Relaxed structures: I4/mmm TiAl3(001) on I4/mmm Ba2SnO4(001)

5 cells of TiAl3(001) on 4 of Ba2SnO4(001), with [2-10] along [010]; the film is strained by −2.9% and −2.9% in the plane and +1.0% along its normal. The learned potential PET-MAD placed the film on the substrate, for up to three pairs of terminations. DFT then relaxed up to 6 Å on each side of the interface, with the rest of the substrate held and the rest of the film rigid, and the same atoms of each slab alone.

The interface (45 Al, 24 Ba, 48 O, 12 Sn and 15 Ti atoms), relaxed in r2SCAN+rVV10:
144
Lattice="8.2876 0 0 0 8.2876 0 0 0 44.8" pbc="T T F"
O 4.139 0.004 6.678
O 8.283 0.004 6.678
O 4.139 4.147 6.678
O 8.283 4.147 6.678
Ba 2.072 2.072 6.776
Ba 6.216 2.072 6.776
Ba 2.072 6.216 6.776
Ba 6.216 6.216 6.776
O 2.069 0.001 8.72
Sn 4.14 0.001 8.718
O 6.213 0.001 8.72
Sn 8.284 0.001 8.718
O 4.142 2.074 8.721
O 8.286 2.074 8.721
O 2.069 4.144 8.72
Sn 4.14 4.145 8.718
O 6.213 4.144 8.72
Sn 8.284 4.145 8.718
O 4.142 6.217 8.721
O 8.286 6.217 8.721
Ba 2.067 2.071 10.663
Ba 6.211 2.071 10.663
Ba 2.067 6.215 10.663
Ba 6.211 6.215 10.663
O -0.001 0.005 10.787
O 4.143 0.005 10.787
O -0.001 4.149 10.787
O 4.143 4.149 10.787
O 2.072 2.072 13.283
O 6.216 2.072 13.283
O 2.072 6.216 13.283
O 6.216 6.216 13.283
Ba 0 0 13.408
Ba 4.144 0 13.408
Ba 0 4.144 13.408
Ba 4.144 4.144 13.408
O 2.072 0 15.354
O 6.216 0 15.354
O 0 2.072 15.354
Sn 2.072 2.072 15.354
O 4.144 2.072 15.354
Sn 6.216 2.072 15.354
O 2.072 4.144 15.354
O 6.216 4.144 15.354
O 0 6.216 15.354
Sn 2.072 6.216 15.354
O 4.144 6.216 15.354
Sn 6.216 6.216 15.354
Ba 0 0 17.3
Ba 4.144 0 17.3
Ba 0 4.144 17.3
Ba 4.144 4.144 17.3
O 2.072 2.072 17.425
O 6.216 2.072 17.425
O 2.072 6.216 17.425
O 6.216 6.216 17.425
O 4.147 -0.001 19.819
O 0.002 4.143 19.922
O 0.001 0 19.983
O 4.144 4.144 19.983
Ba 2.038 2.109 20.08
Ba 6.254 2.107 20.08
Ba 2.036 6.18 20.08
Ba 6.252 6.178 20.08
Sn 4.146 0 21.813
Sn 0.002 -0.001 22.043
O 0.001 2.09 22
Sn 0.001 4.143 22.032
O 2.055 4.143 22.001
Sn 4.145 4.143 22.043
O 6.235 4.144 21.998
O 0.002 6.197 21.999
O 2.138 0.005 22.064
O 4.151 2.007 22.066
O 4.139 6.279 22.066
O 6.153 8.281 22.067
O 4.147 4.143 24.015
O 0.004 8.286 24.015
Ba 2.083 2.01 24.09
Ba 6.155 2.062 24.09
O 0 4.144 24.134
Ba 2.134 6.226 24.089
Ba 6.207 6.276 24.089
O 4.144 0.001 24.921
Al 0.001 4.144 26
Ti 4.144 0 26.753
Al 1.613 0.757 27.423
Ti 7.495 1.852 27.428
Al 4.9 2.531 27.422
Ti 2.293 3.352 27.428
Ti 5.995 4.937 27.427
Al 3.388 5.758 27.422
Ti 0.793 6.437 27.427
Al 6.675 7.532 27.422
Al 0 0.001 29.544
Al 5.81 0.865 29.53
Al 3.28 1.667 29.53
Al 4.144 4.144 29.544
Al 5.008 6.622 29.53
Al 2.478 7.424 29.53
Al 0.803 2.498 29.581
Al 6.641 3.342 29.581
Al 1.647 4.947 29.581
Al 7.485 5.792 29.581
Al 4.144 0.001 31.657
Ti 1.668 0.826 31.705
Al 7.463 1.659 31.702
Ti 4.969 2.476 31.705
Al 2.486 3.32 31.702
Ti 0 4.144 31.743
Al 5.802 4.969 31.702
Ti 3.319 5.813 31.705
Al 0.825 6.63 31.702
Ti 6.62 7.463 31.705
Al 0 0.001 33.86
Al 5.801 0.83 33.861
Al 3.315 1.658 33.86
Al 0.829 2.487 33.861
Al 6.63 3.316 33.86
Al 4.144 4.145 33.861
Al 1.658 4.973 33.86
Al 7.459 5.802 33.861
Al 4.973 6.631 33.86
Al 2.486 7.46 33.861
Ti 4.145 0.001 36.029
Al 1.657 0.83 35.984
Ti 7.46 1.659 36.029
Al 4.972 2.488 35.984
Ti 2.488 3.317 36.029
Al -0.001 4.146 35.984
Ti 5.803 4.974 36.029
Al 3.314 5.803 35.984
Ti 0.83 6.631 36.029
Al 6.63 7.46 35.984
Al 8.285 0.005 38.122
Al 5.799 0.833 38.12
Al 3.312 1.662 38.122
Al 0.826 2.491 38.12
Al 6.628 3.32 38.122
Al 4.141 4.148 38.12
Al 1.655 4.977 38.122
Al 7.456 5.806 38.12
Al 4.97 6.635 38.122
Al 2.484 7.463 38.12

The strained slab of I4/mmm TiAl3(001) alone (45 Al and 15 Ti atoms), relaxed in r2SCAN+rVV10:
60
Lattice="8.2876 0 0 0 8.2876 0 0 0 24" pbc="T T F"
Al 1.656 0.829 6.524
Al 4.971 2.487 6.524
Al 8.286 4.144 6.524
Al 3.313 5.802 6.524
Al 6.628 7.46 6.524
Ti 4.142 0.001 6.68
Ti 7.457 1.658 6.68
Ti 2.484 3.316 6.68
Ti 5.799 4.973 6.68
Ti 0.827 6.631 6.68
Al 8.286 0.001 8.787
Al 5.8 0.829 8.787
Al 3.313 1.658 8.787
Al 0.827 2.487 8.787
Al 6.628 3.316 8.787
Al 4.142 4.144 8.787
Al 1.656 4.973 8.787
Al 7.457 5.802 8.787
Al 4.971 6.631 8.787
Al 2.485 7.459 8.787
Al 4.142 0.001 10.933
Al 7.457 1.658 10.933
Al 2.485 3.316 10.933
Al 5.8 4.973 10.933
Al 0.827 6.631 10.933
Ti 1.656 0.829 10.976
Ti 4.971 2.487 10.976
Ti 8.286 4.144 10.976
Ti 3.313 5.802 10.976
Ti 6.628 7.459 10.976
Al 8.286 0 13.117
Al 5.799 0.829 13.118
Al 3.313 1.658 13.117
Al 0.827 2.487 13.118
Al 6.628 3.315 13.117
Al 4.142 4.144 13.118
Al 1.656 4.973 13.117
Al 7.457 5.802 13.118
Al 4.971 6.63 13.117
Al 2.484 7.459 13.118
Al 1.655 0.83 15.241
Al 4.97 2.488 15.241
Al 8.285 4.145 15.241
Al 3.313 5.803 15.241
Al 6.628 7.46 15.241
Ti 4.143 0.001 15.286
Ti 7.458 1.659 15.286
Ti 2.486 3.316 15.286
Ti 5.801 4.974 15.286
Ti 0.828 6.631 15.286
Al 8.283 0.004 17.379
Al 5.797 0.833 17.376
Al 3.311 1.662 17.379
Al 0.824 2.49 17.376
Al 6.626 3.319 17.379
Al 4.139 4.148 17.376
Al 1.653 4.977 17.379
Al 7.455 5.805 17.376
Al 4.968 6.635 17.379
Al 2.482 7.463 17.376

The interface (45 Al, 24 Ba, 48 O, 12 Sn and 15 Ti atoms), relaxed in r2SCAN+rVV10:
144
Lattice="8.2876 0 0 0 8.2876 0 0 0 44.8" pbc="T T F"
O 4.139 0.004 6.628
O 8.283 0.004 6.628
O 4.139 4.147 6.628
O 8.283 4.147 6.628
Ba 2.072 2.072 6.725
Ba 6.216 2.072 6.725
Ba 2.072 6.216 6.725
Ba 6.216 6.216 6.725
O 2.069 0.001 8.669
Sn 4.14 0.001 8.667
O 6.213 0.001 8.669
Sn 8.284 0.001 8.667
O 4.142 2.074 8.67
O 8.286 2.074 8.67
O 2.069 4.144 8.669
Sn 4.14 4.145 8.667
O 6.213 4.144 8.669
Sn 8.284 4.145 8.667
O 4.142 6.217 8.67
O 8.286 6.217 8.67
Ba 2.067 2.071 10.612
Ba 6.211 2.071 10.612
Ba 2.067 6.215 10.612
Ba 6.211 6.215 10.612
O -0.001 0.005 10.736
O 4.143 0.005 10.736
O -0.001 4.149 10.736
O 4.143 4.149 10.736
O 2.072 2.072 13.232
O 6.216 2.072 13.232
O 2.072 6.216 13.232
O 6.216 6.216 13.232
Ba 0 0 13.357
Ba 4.144 0 13.357
Ba 0 4.144 13.357
Ba 4.144 4.144 13.357
O 2.072 0 15.303
O 6.216 0 15.303
O 0 2.072 15.303
Sn 2.072 2.072 15.303
O 4.144 2.072 15.303
Sn 6.216 2.072 15.303
O 2.072 4.144 15.303
O 6.216 4.144 15.303
O 0 6.216 15.303
Sn 2.072 6.216 15.303
O 4.144 6.216 15.303
Sn 6.216 6.216 15.303
Ba 0 0 17.249
Ba 4.144 0 17.249
Ba 0 4.144 17.249
Ba 4.144 4.144 17.249
O 2.072 2.072 17.374
O 6.216 2.072 17.374
O 2.072 6.216 17.374
O 6.216 6.216 17.374
O 0.003 0 19.843
O 4.147 4.143 19.843
O 4.145 0.001 19.906
O 0.001 4.144 19.916
Ba 2.072 2.074 20.008
Ba 6.219 2.074 20.008
Ba 2.072 6.214 20.008
Ba 6.22 6.213 20.008
Sn 0.002 0 21.906
Sn 4.146 4.144 21.906
O 2.042 0.011 21.956
Sn 4.146 0 21.954
O 8.277 2.042 21.965
O 4.157 2.105 21.956
Sn 0.002 4.144 21.972
O 2.104 4.131 21.964
O 6.188 4.156 21.966
O 0.015 6.245 21.966
O 4.135 6.183 21.954
O 6.251 8.277 21.953
O 4.148 -0.001 23.925
Ba 2.076 2.07 23.946
Ba 6.215 2.069 23.946
Ba 2.077 6.217 23.945
Ba 6.216 6.22 23.946
O 0.004 4.143 23.952
O 0.001 0.001 24.132
O 4.146 4.145 24.131
Al 0.005 0.001 25.938
Al 4.147 4.145 25.937
Al 0.65 2.256 27.315
Al 6.403 3.505 27.315
Al 1.896 4.793 27.316
Al 7.65 6.036 27.315
Al 5.958 0.756 27.364
Al 3.401 1.811 27.362
Al 4.903 6.484 27.363
Al 2.345 7.542 27.361
Ti 0.008 4.148 29.313
Al 4.152 0.004 29.414
Ti 1.681 0.848 29.488
Al 7.466 1.641 29.499
Ti 4.996 2.476 29.488
Al 2.515 3.319 29.497
Al 5.789 4.978 29.498
Ti 3.308 5.82 29.488
Al 0.838 6.655 29.496
Ti 6.624 7.448 29.488
Al 0.009 0.004 31.618
Al 5.804 0.822 31.627
Al 3.334 1.657 31.627
Al 0.85 2.498 31.605
Al 6.646 3.306 31.605
Al 4.152 4.148 31.618
Al 1.659 4.99 31.605
Al 7.454 5.799 31.605
Al 4.97 6.64 31.626
Al 2.5 7.474 31.626
Ti 4.153 0.004 33.76
Al 1.664 0.833 33.818
Ti 7.468 1.662 33.76
Al 4.979 2.491 33.818
Ti 2.495 3.32 33.76
Al 0.007 4.148 33.818
Ti 5.81 4.977 33.76
Al 3.322 5.806 33.818
Ti 0.838 6.635 33.76
Al 6.637 7.463 33.818
Al 0.007 0.006 35.97
Al 5.807 0.835 35.97
Al 3.323 1.663 35.97
Al 0.834 2.492 35.97
Al 6.638 3.321 35.97
Al 4.149 4.15 35.97
Al 1.665 4.978 35.97
Al 7.464 5.807 35.97
Al 4.98 6.636 35.97
Al 2.492 7.465 35.97
Al 4.149 0.006 38.14
Ti 1.664 0.834 38.058
Al 7.464 1.663 38.14
Ti 4.979 2.491 38.058
Al 2.491 3.321 38.14
Ti 0.007 4.149 38.058
Al 5.807 4.978 38.14
Ti 3.322 5.807 38.058
Al 0.834 6.636 38.14
Ti 6.637 7.464 38.058

The strained slab of I4/mmm TiAl3(001) alone (45 Al and 15 Ti atoms), relaxed in r2SCAN+rVV10:
60
Lattice="8.2876 0 0 0 8.2876 0 0 0 24" pbc="T T F"
Al 0.009 0.004 6.64
Al 5.811 0.833 6.64
Al 3.325 1.662 6.64
Al 0.838 2.49 6.64
Al 6.64 3.319 6.64
Al 4.153 4.148 6.64
Al 1.667 4.977 6.64
Al 7.468 5.805 6.64
Al 4.982 6.634 6.64
Al 2.495 7.463 6.64
Ti 1.667 0.833 8.683
Ti 4.982 2.49 8.683
Ti 0.009 4.148 8.683
Ti 3.324 5.805 8.683
Ti 6.639 7.463 8.683
Al 4.153 0.004 8.764
Al 7.468 1.662 8.764
Al 2.495 3.319 8.764
Al 5.811 4.977 8.764
Al 0.838 6.634 8.764
Al 0.009 0.004 10.862
Al 5.811 0.833 10.862
Al 3.324 1.661 10.862
Al 0.838 2.49 10.862
Al 6.639 3.319 10.862
Al 4.154 4.148 10.862
Al 1.667 4.976 10.862
Al 7.469 5.806 10.862
Al 4.982 6.634 10.862
Al 2.496 7.463 10.862
Ti 4.154 0.004 12.999
Ti 7.469 1.662 12.999
Ti 2.497 3.319 12.999
Ti 5.812 4.977 12.999
Ti 0.839 6.634 12.999
Al 1.666 0.833 13.057
Al 4.981 2.49 13.057
Al 0.008 4.148 13.057
Al 3.323 5.805 13.057
Al 6.638 7.463 13.057
Al 0.009 0.005 15.21
Al 5.808 0.834 15.209
Al 3.324 1.663 15.21
Al 0.836 2.492 15.209
Al 6.639 3.32 15.21
Al 4.151 4.149 15.209
Al 1.667 4.978 15.21
Al 7.466 5.807 15.209
Al 4.981 6.635 15.21
Al 2.493 7.464 15.209
Ti 1.666 0.834 17.298
Ti 4.981 2.491 17.298
Ti 0.008 4.149 17.298
Ti 3.323 5.806 17.298
Ti 6.638 7.464 17.298
Al 4.15 0.005 17.38
Al 7.465 1.663 17.38
Al 2.493 3.32 17.38
Al 5.808 4.978 17.38
Al 0.835 6.635 17.38
